Relaxed surfaces of KYO2 (R-3m)

Miller indices refer to the conventional cell with roughly a = 3.4 Å, c = 18.4 Å. A slab's termination, or an adsorbate's site, needn't be the most stable one. Unless it was free, the lattice is the bulk crystal's, which may come from another functional.

A (10-14) slab (6 K, 12 O and 6 Y atoms), relaxed in r2SCAN+rVV10:
24
Lattice="3.4451 0 0 0 7.3325 0 0 0 28.5102" pbc="T T F"
K 1.723 2.455 7.768
O 0 4.664 7.906
Y 1.723 6.057 8.118
O 0 0.286 8.201
O 1.723 6.261 10.291
Y 0 0.48 10.466
K 0 4.072 10.514
O 1.723 1.949 10.697
O 0 0.543 12.78
Y 1.723 2.043 13.007
K 1.723 5.722 12.987
O 0 3.556 13.217
O 1.723 2.158 15.293
Y 0 3.671 15.503
K 0 7.325 15.524
O 1.723 5.171 15.73
O 0 3.765 17.813
K 1.723 1.642 17.996
Y 1.723 5.234 18.044
O 0 6.786 18.22
O 1.723 5.428 20.309
Y 0 6.989 20.392
O 1.723 1.05 20.604
K 0 3.259 20.742

A (0001) slab (6 K, 12 O and 6 Y atoms), relaxed in r2SCAN+rVV10:
24
Lattice="3.4451 0 0 0 5.967 0 0 0 34.039" pbc="T T F"
K 0 0.125 8.065
O 1.723 5.052 9.65
O 0 1.922 9.784
Y 0 3.951 10.773
Y 1.723 1.001 10.941
O 1.723 3.022 11.981
O 0 5.923 12.041
K 1.723 4.949 13.925
K 0 2.007 13.953
O 1.723 0.996 15.862
O 0 3.976 15.869
Y 0 0 17.02
Y 1.723 2.984 17.02
O 0 1.991 18.17
O 1.723 4.971 18.177
K 1.723 1.018 20.114
K 0 3.96 20.086
O 0 0.044 21.998
O 1.723 2.945 22.058
Y 1.723 4.966 23.098
Y 0 2.016 23.266
O 0 4.045 24.255
O 1.723 0.915 24.389
K 0 5.842 25.974

A (10-17) slab (14 K, 28 O and 14 Y atoms), relaxed in r2SCAN+rVV10:
56
Lattice="6.8901 0 0 -1.7225 9.2954 0 0 0 29.3993" pbc="T T F"
K 5.168 8.844 7.67
O -0.07 7.157 8.605
O 3.516 7.158 8.607
Y 1.723 5.741 8.894
Y 5.169 5.638 9.008
O 0.032 4.266 9.113
O 3.413 4.281 9.126
K 5.124 2.219 9.678
K 1.757 2.255 9.665
O -0.003 0.227 10.443
O 3.448 0.232 10.565
Y 0.011 8.048 10.693
Y 3.435 8.04 10.699
O 1.72 6.51 10.939
O 5.17 6.492 11.016
K 0.027 4.465 11.795
K 3.419 4.469 11.801
O 1.722 2.454 12.518
O 5.168 2.46 12.502
Y 3.445 0.945 12.716
Y 0 0.954 12.693
O -0.012 8.735 12.897
O 3.457 8.733 12.904
K 1.717 6.718 13.707
K 5.173 6.725 13.709
O 0.006 4.686 14.526
O 3.439 4.681 14.5
Y 1.722 3.166 14.709
Y 5.168 3.179 14.691
O -0.006 1.659 14.874
O 3.451 1.665 14.899
K -0.006 8.916 15.691
K 3.451 8.922 15.693
O 1.711 6.908 16.495
O 5.18 6.906 16.503
Y 0 5.392 16.706
Y 3.445 5.401 16.684
O 1.722 3.886 16.897
O 5.168 3.892 16.881
K -0.027 1.881 17.604
K 3.471 1.877 17.598
O -0.003 9.149 18.383
O 3.447 9.131 18.461
Y 1.732 7.601 18.701
Y 5.156 7.593 18.706
O 3.442 6.114 18.834
O 0.003 6.119 18.956
K 1.766 4.127 19.722
K 5.133 4.091 19.734
O -0.032 2.08 20.287
O 3.477 2.065 20.274
Y 1.721 0.707 20.391
Y 5.168 0.605 20.506
O 1.651 8.483 20.792
O 5.238 8.484 20.794
K 0 6.797 21.73
